Relaxed surfaces of MoMnO4 (C2/m)

Miller indices refer to the conventional cell with roughly a = 10.5 Å, b = 9.5 Å, c = 7.2 Å, beta = 106.3°. A slab's termination, or an adsorbate's site, needn't be the most stable one. Unless it was free, the lattice is the bulk crystal's, which may come from another functional.

A (110) slab with H added as an adsorbate (HMn16Mo16O64, net moment 1 μB), relaxed in r2SCAN+U with the first 28 atoms held:
97
Lattice="8.9697 0 0 0.1161 11.1041 0 0 0 26.8992" pbc="T T F"
O 5.102 4.965 6.252
O 0.669 10.529 6.267
O 2.03 2.088 6.413
O 2.158 4.868 6.381
O 6.571 7.637 6.43
O 6.699 10.417 6.375
O 8.076 1.962 6.477
O 3.653 7.509 6.494
O 5.233 1.897 6.636
O 7.908 5.042 6.599
O 0.805 7.455 6.569
O 3.477 10.592 6.609
Mn 3.764 3.397 6.668
Mn 8.307 8.946 6.668
Mn 0.43 3.57 6.765
Mn 4.972 9.121 6.774
Mo 1.875 0.351 6.977
Mo 6.698 1.012 7.039
Mo 6.418 5.892 6.974
Mo 2.254 6.574 7.029
O 1.597 0.427 8.706
O 3.896 3.36 8.734
O 6.134 5.943 8.704
O 8.521 8.898 8.726
O 6.875 0.817 8.769
O 0.36 3.929 8.805
O 2.376 6.405 8.766
O 4.923 9.484 8.813
Mo 4.142 3.125 10.447
Mo 8.699 8.675 10.448
Mo 8.945 3.832 10.509
Mo 4.513 9.378 10.507
Mn 1.438 0.599 10.801
Mn 7.067 0.763 10.846
O 8.796 2.057 10.822
O 5.61 2.258 10.789
O 7.414 4.61 10.815
Mn 5.981 6.147 10.799
O 4.354 7.605 10.826
O 1.169 7.783 10.839
O 2.978 10.147 10.799
Mn 2.634 6.305 10.851
O 7.313 7.76 11.033
O 2.799 2.176 11.075
O 4.253 4.78 11.239
O 8.801 10.34 11.224
O 1.25 4.77 11.371
O 5.772 10.333 11.379
O 1.309 0.853 13.031
O 5.844 6.391 13.006
O 7.244 0.872 13.152
O 2.804 6.41 13.206
O 8.703 3.46 13.348
O 4.3 8.98 13.413
Mn 4.425 4.877 13.537
O 1.47 8.97 13.547
Mn 8.969 10.441 13.508
O 4.123 1.015 13.587
O 2.703 3.559 13.589
O 8.639 6.584 13.571
O 7.267 9.122 13.579
Mn 5.657 10.577 13.586
Mn 1.098 5.037 13.653
O 5.898 3.396 13.751
Mo 2.588 1.783 13.894
Mo 7.103 7.344 13.88
Mo 7.374 2.503 13.99
Mo 2.896 8.076 13.98
O 2.22 1.655 15.597
O 4.413 4.913 15.607
O 6.701 7.216 15.576
O 0.25 10.414 15.589
O 7.694 2.204 15.682
O 0.846 5.277 15.737
O 3.022 7.903 15.711
O 5.723 10.81 15.684
Mo 4.709 4.642 17.312
Mo 0.231 10.305 17.323
Mo 5.551 10.701 17.408
Mo 0.613 5.437 17.474
Mn 2.436 1.792 17.638
O 6.257 3.846 17.557
Mn 6.513 7.582 17.622
Mn 7.843 2.444 17.724
O 3.839 0.421 17.826
Mn 3.228 7.913 17.777
O 7.544 9.71 17.773
O 0.458 0.866 17.948
O 8.173 6.432 17.87
O 1.471 9.207 17.876
O 3.447 3.565 17.955
O 5.002 8.965 17.956
O 0.384 3.778 18.125
O 2.024 6.256 18.146
O 4.84 6.277 18.062
O 6.328 1.109 18.424
H 5.599 1.688 18.689

A (110) slab with H added as an adsorbate (HMn16Mo16O64, net moment 1 μB), relaxed in r2SCAN+U with the first 28 atoms held:
97
Lattice="8.9697 0 0 0.1161 11.1041 0 0 0 26.8992" pbc="T T F"
O 5.102 4.965 6.252
O 0.669 10.529 6.267
O 2.03 2.088 6.413
O 2.158 4.868 6.381
O 6.571 7.637 6.43
O 6.699 10.417 6.375
O 8.076 1.962 6.477
O 3.653 7.509 6.494
O 5.233 1.897 6.636
O 7.908 5.042 6.599
O 0.805 7.455 6.569
O 3.477 10.592 6.609
Mn 3.764 3.397 6.668
Mn 8.307 8.946 6.668
Mn 0.43 3.57 6.765
Mn 4.972 9.121 6.774
Mo 1.875 0.351 6.977
Mo 6.698 1.012 7.039
Mo 6.418 5.892 6.974
Mo 2.254 6.574 7.029
O 1.597 0.427 8.706
O 3.896 3.36 8.734
O 6.134 5.943 8.704
O 8.521 8.898 8.726
O 6.875 0.817 8.769
O 0.36 3.929 8.805
O 2.376 6.405 8.766
O 4.923 9.484 8.813
Mo 4.141 3.124 10.449
Mo 8.699 8.674 10.447
Mo 8.94 3.828 10.506
Mo 4.514 9.375 10.506
Mn 1.436 0.597 10.804
Mn 7.068 0.762 10.843
O 8.797 2.051 10.807
O 5.607 2.256 10.802
O 7.405 4.602 10.799
Mn 5.98 6.144 10.801
Mn 2.633 6.303 10.85
O 4.355 7.602 10.825
O 1.17 7.783 10.828
O 2.982 10.15 10.803
O 7.315 7.754 11.033
O 2.794 2.178 11.071
O 4.25 4.776 11.246
O 8.801 10.338 11.224
O 1.246 4.772 11.365
O 5.778 10.324 11.375
O 5.856 6.377 13.014
O 1.285 0.873 13.05
O 7.233 0.872 13.134
O 2.799 6.409 13.206
O 8.659 3.487 13.285
O 4.308 8.965 13.411
O 1.476 8.986 13.492
Mn 8.964 10.442 13.523
O 4.114 0.997 13.554
O 2.7 3.555 13.591
Mn 4.421 4.88 13.561
Mn 1.095 5.027 13.627
O 8.653 6.595 13.562
O 7.266 9.118 13.585
Mn 5.654 10.571 13.574
O 5.876 3.378 13.824
Mo 2.593 1.779 13.897
Mo 7.112 7.339 13.883
Mo 7.375 2.501 13.976
Mo 2.885 8.083 13.964
O 2.259 1.647 15.606
O 7.782 2.175 15.644
O 4.358 4.938 15.632
O 6.724 7.204 15.583
O 0.293 10.355 15.603
O 0.818 5.252 15.708
O 2.977 7.935 15.699
O 5.736 10.805 15.671
Mo 4.745 4.634 17.315
Mo 0.257 10.276 17.339
Mo 0.642 5.413 17.449
Mo 5.571 10.685 17.394
O 6.319 3.864 17.467
Mn 2.463 1.781 17.648
Mn 6.551 7.568 17.634
Mn 7.88 2.431 17.686
O 3.85 0.376 17.822
Mn 3.253 7.902 17.758
O 7.556 9.705 17.78
O 0.484 0.843 17.944
O 8.225 6.424 17.886
O 5.023 8.945 17.941
O 1.479 9.174 17.92
O 3.548 3.505 17.996
O 0.437 3.748 18.097
O 2.089 6.205 18.075
O 4.892 6.255 18.09
O 6.332 1.133 18.372
H 5.595 1.724 18.593

A (110) slab with H added as an adsorbate (HMn16Mo16O64, net moment 1 μB), relaxed in r2SCAN+U with the first 28 atoms held:
97
Lattice="8.9697 0 0 0.1161 11.1041 0 0 0 26.8992" pbc="T T F"
O 5.102 4.965 6.252
O 0.669 10.529 6.267
O 2.03 2.088 6.413
O 2.158 4.868 6.381
O 6.571 7.637 6.43
O 6.699 10.417 6.375
O 8.076 1.962 6.477
O 3.653 7.509 6.494
O 5.233 1.897 6.636
O 7.908 5.042 6.599
O 0.805 7.455 6.569
O 3.477 10.592 6.609
Mn 3.764 3.397 6.668
Mn 8.307 8.946 6.668
Mn 0.43 3.57 6.765
Mn 4.972 9.121 6.774
Mo 1.875 0.351 6.977
Mo 6.698 1.012 7.039
Mo 6.418 5.892 6.974
Mo 2.254 6.574 7.029
O 1.597 0.427 8.706
O 3.896 3.36 8.734
O 6.134 5.943 8.704
O 8.521 8.898 8.726
O 6.875 0.817 8.769
O 0.36 3.929 8.805
O 2.376 6.405 8.766
O 4.923 9.484 8.813
Mo 4.151 3.125 10.448
Mo 8.937 3.825 10.501
Mo 8.699 8.679 10.451
Mo 4.523 9.378 10.51
Mn 1.44 0.587 10.81
Mn 7.08 0.757 10.844
O 8.8 2.049 10.805
O 5.625 2.264 10.787
O 7.412 4.611 10.809
Mn 5.987 6.152 10.809
Mn 2.651 6.314 10.826
O 4.371 7.599 10.805
O 1.168 7.782 10.835
O 2.982 10.141 10.785
O 7.308 7.768 11.037
O 2.816 2.163 11.077
O 4.264 4.783 11.234
O 8.802 10.337 11.232
O 1.26 4.77 11.336
O 5.782 10.35 11.369
O 1.283 0.86 13.041
O 5.844 6.422 13.07
O 7.233 0.876 13.178
O 2.815 6.424 13.161
O 8.677 3.463 13.282
O 4.273 9.028 13.279
O 2.702 3.587 13.53
Mn 1.099 5.036 13.51
O 8.671 6.594 13.493
O 1.459 8.961 13.539
Mn 4.413 4.906 13.562
O 7.263 9.122 13.627
Mn 8.969 10.448 13.615
Mn 5.644 10.596 13.575
O 4.08 1.03 13.653
O 5.872 3.425 13.692
Mo 2.547 1.825 13.892
Mo 7.152 7.339 13.908
Mo 2.918 8.097 13.915
Mo 7.343 2.534 13.962
O 2.114 1.796 15.584
O 0.843 5.169 15.602
O 6.87 7.156 15.624
O 3.144 7.921 15.639
O 7.644 2.307 15.668
O 4.323 4.851 15.666
O 0.359 10.29 15.675
O 5.658 10.788 15.659
Mo 0.828 5.205 17.341
Mo 4.491 4.805 17.392
Mo 0.438 10.079 17.415
Mo 5.287 10.871 17.372
O 3.593 0.495 17.632
Mn 2.021 1.913 17.637
Mn 7.47 2.521 17.706
O 6.088 3.955 17.744
Mn 6.768 7.525 17.677
Mn 3.462 7.867 17.701
O 2.48 5.766 17.84
O 0.476 3.513 17.89
O 8.56 6.296 17.911
O 1.823 9.088 17.904
O 7.935 9.241 17.913
O 5.15 9.172 17.971
O 0.452 0.632 18.105
O 5.013 6.501 18.059
O 6.356 0.831 18.162
O 3.582 3.236 18.294
H 4.292 2.635 18.561

A (110) slab with H added as an adsorbate (HMn16Mo16O64, net moment 1 μB), relaxed in r2SCAN+U with the first 28 atoms held:
97
Lattice="8.9697 0 0 0.1161 11.1041 0 0 0 26.8992" pbc="T T F"
O 5.102 4.965 6.252
O 0.669 10.529 6.267
O 2.03 2.088 6.413
O 2.158 4.868 6.381
O 6.571 7.637 6.43
O 6.699 10.417 6.375
O 8.076 1.962 6.477
O 3.653 7.509 6.494
O 5.233 1.897 6.636
O 7.908 5.042 6.599
O 0.805 7.455 6.569
O 3.477 10.592 6.609
Mn 3.764 3.397 6.668
Mn 8.307 8.946 6.668
Mn 0.43 3.57 6.765
Mn 4.972 9.121 6.774
Mo 1.875 0.351 6.977
Mo 6.698 1.012 7.039
Mo 6.418 5.892 6.974
Mo 2.254 6.574 7.029
O 1.597 0.427 8.706
O 3.896 3.36 8.734
O 6.134 5.943 8.704
O 8.521 8.898 8.726
O 6.875 0.817 8.769
O 0.36 3.929 8.805
O 2.376 6.405 8.766
O 4.923 9.484 8.813
Mo 4.149 3.126 10.446
Mo 8.697 8.672 10.45
Mo 8.941 3.826 10.504
Mo 4.512 9.376 10.508
Mn 1.442 0.598 10.803
Mn 7.066 0.751 10.849
O 8.789 2.054 10.826
O 5.614 2.246 10.755
O 7.419 4.614 10.824
Mn 5.98 6.146 10.807
Mn 2.642 6.307 10.839
O 4.366 7.598 10.802
O 2.968 10.138 10.778
O 1.167 7.787 10.861
O 7.313 7.753 11.028
O 2.802 2.184 11.082
O 4.264 4.788 11.226
O 8.798 10.329 11.24
O 1.25 4.757 11.367
O 5.77 10.339 11.372
O 1.319 0.824 13.014
O 2.811 6.417 13.143
O 5.821 6.442 13.07
O 7.229 0.854 13.177
O 4.225 9.039 13.286
O 8.737 3.405 13.401
O 5.904 3.426 13.451
Mn 4.427 4.891 13.545
O 8.639 6.558 13.542
Mn 8.974 10.435 13.544
O 4.118 1.058 13.576
O 2.726 3.58 13.603
Mn 1.101 5.024 13.584
O 7.245 9.118 13.58
Mn 5.63 10.584 13.595
O 1.441 8.918 13.801
Mo 2.572 1.798 13.881
Mo 7.31 2.525 13.939
Mo 7.131 7.348 13.912
Mo 2.941 8.049 13.975
O 2.18 1.659 15.578
O 4.829 4.778 15.606
O 6.82 7.245 15.631
O 8.97 10.486 15.621
O 7.388 2.356 15.675
O 1.076 5.241 15.66
O 3.324 7.74 15.653
O 5.378 10.788 15.685
Mo 4.822 4.666 17.346
Mo 0.349 10.216 17.314
Mo 0.86 5.325 17.404
Mo 5.177 10.896 17.422
O 1.89 9.398 17.523
Mn 2.052 2.119 17.612
Mn 6.672 7.657 17.646
Mn 7.762 2.294 17.717
Mn 3.314 7.873 17.723
O 3.328 3.836 17.794
O 3.63 0.719 17.855
O 0.477 3.529 17.931
O 0.373 0.771 18.042
O 6.235 3.782 17.959
O 8.017 5.949 17.967
O 4.922 6.366 17.973
O 5.047 9.157 17.999
O 8.054 9.159 17.969
O 6.456 0.658 18.061
H 7.493 5.176 18.25
O 1.946 6.406 18.302

A (110) slab with H added as an adsorbate (HMn16Mo16O64, net moment 1 μB), relaxed in r2SCAN+U with the first 28 atoms held:
97
Lattice="8.9697 0 0 0.1161 11.1041 0 0 0 26.8992" pbc="T T F"
O 5.102 4.965 6.252
O 0.669 10.529 6.267
O 2.03 2.088 6.413
O 2.158 4.868 6.381
O 6.571 7.637 6.43
O 6.699 10.417 6.375
O 8.076 1.962 6.477
O 3.653 7.509 6.494
O 5.233 1.897 6.636
O 7.908 5.042 6.599
O 0.805 7.455 6.569
O 3.477 10.592 6.609
Mn 3.764 3.397 6.668
Mn 8.307 8.946 6.668
Mn 0.43 3.57 6.765
Mn 4.972 9.121 6.774
Mo 1.875 0.351 6.977
Mo 6.698 1.012 7.039
Mo 6.418 5.892 6.974
Mo 2.254 6.574 7.029
O 1.597 0.427 8.706
O 3.896 3.36 8.734
O 6.134 5.943 8.704
O 8.521 8.898 8.726
O 6.875 0.817 8.769
O 0.36 3.929 8.805
O 2.376 6.405 8.766
O 4.923 9.484 8.813
Mo 4.147 3.125 10.445
Mo 8.7 8.674 10.45
Mo 8.94 3.827 10.505
Mo 4.512 9.377 10.508
Mn 1.44 0.599 10.801
O 8.787 2.056 10.826
O 5.611 2.244 10.758
O 7.416 4.612 10.821
Mn 5.981 6.148 10.803
Mn 2.638 6.308 10.842
O 4.365 7.6 10.807
O 2.969 10.141 10.785
Mn 7.064 0.752 10.851
O 1.173 7.794 10.861
O 7.32 7.75 11.03
O 2.798 2.185 11.079
O 4.261 4.788 11.224
O 8.796 10.332 11.237
O 1.245 4.761 11.372
O 5.77 10.337 11.375
O 1.312 0.829 13.01
O 5.833 6.433 13.05
O 7.228 0.854 13.184
O 2.809 6.415 13.151
O 4.242 9.023 13.315
O 8.728 3.411 13.397
O 5.895 3.417 13.457
Mn 4.426 4.891 13.524
Mn 8.973 10.435 13.542
O 4.112 1.047 13.569
O 2.727 3.575 13.601
Mn 1.1 5.02 13.605
O 8.642 6.561 13.582
O 7.248 9.121 13.567
Mn 5.631 10.583 13.605
O 1.449 8.929 13.785
Mo 2.569 1.793 13.878
Mo 7.307 2.526 13.944
Mo 7.123 7.353 13.906
Mo 2.938 8.047 13.985
O 2.175 1.649 15.575
O 4.842 4.815 15.583
O 6.772 7.272 15.617
O 8.959 10.475 15.617
O 7.391 2.363 15.682
O 1.104 5.19 15.682
O 3.289 7.736 15.669
O 5.363 10.801 15.696
Mo 4.782 4.688 17.318
Mo 0.333 10.208 17.313
Mo 0.92 5.275 17.433
Mo 5.156 10.903 17.433
O 1.88 9.406 17.532
Mn 2.024 2.105 17.608
Mn 6.671 7.653 17.633
Mn 7.733 2.292 17.729
O 3.221 3.926 17.708
Mn 3.293 7.879 17.74
O 3.616 0.741 17.868
O 6.152 3.757 17.942
O 8.053 5.937 17.888
O 0.346 0.759 18.041
O 0.458 3.494 17.978
O 4.923 6.376 17.962
O 8.039 9.149 17.968
O 5.024 9.166 18.005
O 6.439 0.655 18.076
H 7.535 5.175 18.198
O 1.928 6.425 18.343

A (110) slab with H added as an adsorbate (HMn16Mo16O64, net moment 1 μB), relaxed in r2SCAN+U with the first 28 atoms held:
97
Lattice="8.9697 0 0 0.1161 11.1041 0 0 0 26.8992" pbc="T T F"
O 5.102 4.965 6.252
O 0.669 10.529 6.267
O 2.03 2.088 6.413
O 2.158 4.868 6.381
O 6.571 7.637 6.43
O 6.699 10.417 6.375
O 8.076 1.962 6.477
O 3.653 7.509 6.494
O 5.233 1.897 6.636
O 7.908 5.042 6.599
O 0.805 7.455 6.569
O 3.477 10.592 6.609
Mn 3.764 3.397 6.668
Mn 8.307 8.946 6.668
Mn 0.43 3.57 6.765
Mn 4.972 9.121 6.774
Mo 1.875 0.351 6.977
Mo 6.698 1.012 7.039
Mo 6.418 5.892 6.974
Mo 2.254 6.574 7.029
O 1.597 0.427 8.706
O 3.896 3.36 8.734
O 6.134 5.943 8.704
O 8.521 8.898 8.726
O 6.875 0.817 8.769
O 0.36 3.929 8.805
O 2.376 6.405 8.766
O 4.923 9.484 8.813
Mo 4.152 3.124 10.447
Mo 8.699 8.678 10.45
Mo 8.939 3.826 10.503
Mo 4.519 9.376 10.509
Mn 1.444 0.593 10.811
Mn 7.077 0.756 10.843
O 8.798 2.054 10.822
O 5.625 2.259 10.777
O 7.416 4.612 10.821
Mn 5.983 6.151 10.805
Mn 2.644 6.306 10.83
O 4.366 7.595 10.795
O 1.167 7.781 10.839
O 2.977 10.142 10.779
O 7.309 7.768 11.034
O 2.814 2.17 11.081
O 4.262 4.782 11.233
O 8.806 10.336 11.235
O 1.253 4.76 11.356
O 5.781 10.35 11.363
O 1.303 0.848 13.047
O 2.809 6.415 13.149
O 5.835 6.433 13.054
O 7.236 0.865 13.18
O 4.258 9.033 13.247
O 8.701 3.437 13.36
Mn 4.415 4.904 13.55
O 8.662 6.585 13.471
O 4.103 1.049 13.633
O 5.882 3.42 13.607
O 2.696 3.585 13.572
Mn 1.093 5.035 13.562
O 1.453 8.938 13.596
O 7.258 9.128 13.607
Mn 8.973 10.441 13.578
Mn 5.637 10.589 13.575
Mo 2.561 1.815 13.906
Mo 7.149 7.344 13.887
Mo 2.93 8.082 13.913
Mo 7.327 2.522 13.967
O 2.161 1.741 15.606
O 4.489 4.867 15.616
O 6.871 7.175 15.603
O 3.211 7.877 15.624
O 7.521 2.299 15.692
O 0.806 5.244 15.654
O 0.29 10.333 15.651
O 5.55 10.743 15.671
Mo 4.685 4.591 17.341
Mo 0.697 5.249 17.398
Mo 0.447 10.116 17.38
Mo 5.256 10.815 17.398
Mn 6.692 7.563 17.645
O 3.612 0.499 17.739
Mn 2.159 1.993 17.669
Mn 7.788 2.194 17.729
Mn 3.437 7.739 17.689
O 1.883 9.192 17.8
O 0.568 3.51 17.927
O 6.48 3.938 17.937
O 8.009 9.196 17.913
O 2.127 6.082 17.998
O 8.222 6.103 17.97
O 5.023 6.34 18.011
O 5.127 9.091 17.971
O 0.429 0.714 18.052
O 6.416 0.697 18.13
O 3.538 3.484 18.122
H 6.988 4.698 18.275
